Relaxed crystal structures

RbMn2AsTe (I4mm), relaxed in r2SCAN+rVV10:
{"group": "I4mm", "cell": {"a": 4.268, "c": 14.854}, "sites": [["Rb", "2a", 0, 0, 0], ["Mn", "4b", 0, 0.5, 0.2275], ["As", "2a", 0, 0, 0.6356], ["Te", "2a", 0, 0, 0.3448]]}

BaMn4As2Te2 (I4/mmm), relaxed in r2SCAN+rVV10:
{"group": "I4/mmm", "cell": {"a": 4.193, "c": 25.874}, "sites": [["Ba", "2a", 0, 0, 0], ["Mn", "8g", 0, 0.5, 0.1288], ["As", "4e", 0, 0, 0.4274], ["Te", "4e", 0, 0, 0.1945]]}

Mn4SiTe2 (I4/mmm), relaxed in r2SCAN+rVV10:
{"group": "I4/mmm", "cell": {"a": 4.204, "c": 18.262}, "sites": [["Si", "2a", 0, 0, 0], ["Mn", "8g", 0, 0.5, 0.0782], ["Te", "4e", 0, 0, 0.3285]]}

Mn5As2Te2 (P-4m2), relaxed in r2SCAN+rVV10:
{"group": "P-4m2", "cell": {"a": 4.201, "c": 12.173}, "sites": [["Mn", "1a", 0, 0, 0], ["Mn", "2e", 0, 0, 0.2422], ["Mn", "2f", 0.5, 0.5, 0.2411], ["As", "2g", 0, 0.5, 0.1234], ["Te", "2g", 0, 0.5, 0.6188]]}

Mn3GeTe (P4/nmm), relaxed in r2SCAN+rVV10:
{"group": "P4/nmm", "origin": 1, "cell": {"a": 4.238, "c": 12.119}, "sites": [["Mn", "2a", 0, 0, 0], ["Mn", "4f", 0, 0, 0.2434], ["Ge", "2c", 0, 0.5, 0.122], ["Te", "2c", 0, 0.5, 0.6174]]}
